Relaxed crystal structures

ScPt7Si2 (I4/mmm), relaxed in r2SCAN:
{"group": "I4/mmm", "cell": {"a": 3.973, "c": 19.752}, "sites": [["Sc", "2a", 0, 0, 0], ["Pt", "2b", 0, 0, 0.5], ["Pt", "4d", 0, 0.5, 0.25], ["Pt", "8g", 0, 0.5, 0.1037], ["Si", "4e", 0, 0, 0.3253]]}

Pt7InSi2 (I4/mmm), relaxed in r2SCAN:
{"group": "I4/mmm", "cell": {"a": 3.992, "c": 19.751}, "sites": [["Pt", "2a", 0, 0, 0], ["Pt", "4d", 0, 0.5, 0.25], ["Pt", "8g", 0, 0.5, 0.1058], ["In", "2b", 0, 0, 0.5], ["Si", "4e", 0, 0, 0.1752]]}

Mg2Pt4Si3 (Cmce), relaxed in r2SCAN:
{"group": "Cmce", "cell": {"a": 5.481, "b": 14.755, "c": 6.943}, "sites": [["Mg", "8f", 0, 0.0918, 0.3967], ["Pt", "8e", 0.25, 0.4325, 0.25], ["Pt", "8f", 0, 0.1781, 0.0351], ["Si", "4a", 0, 0, 0], ["Si", "8e", 0.25, 0.2645, 0.25]]}

MgPt2Si2 (P21/m), relaxed in r2SCAN:
{"group": "P2_1/m", "cell": {"a": 6.478, "b": 3.955, "c": 6.866, "beta": 86.07}, "sites": [["Mg", "2e", 0.0215, 0.25, 0.6695], ["Pt", "2e", 0.1463, 0.25, 0.0492], ["Pt", "2e", 0.6679, 0.25, 0.4566], ["Si", "2e", 0.7513, 0.25, 0.1132], ["Si", "2e", 0.3254, 0.25, 0.3361]]}

MgPt2Si2 (P4/nmm), relaxed in r2SCAN:
{"group": "P4/nmm", "origin": 2, "cell": {"a": 3.895, "c": 10.661}, "sites": [["Mg", "2c", 0.25, 0.25, 0.7522], ["Pt", "2a", 0.75, 0.25, 0], ["Pt", "2c", 0.25, 0.25, 0.3618], ["Si", "2b", 0.75, 0.25, 0.5], ["Si", "2c", 0.25, 0.25, 0.141]]}
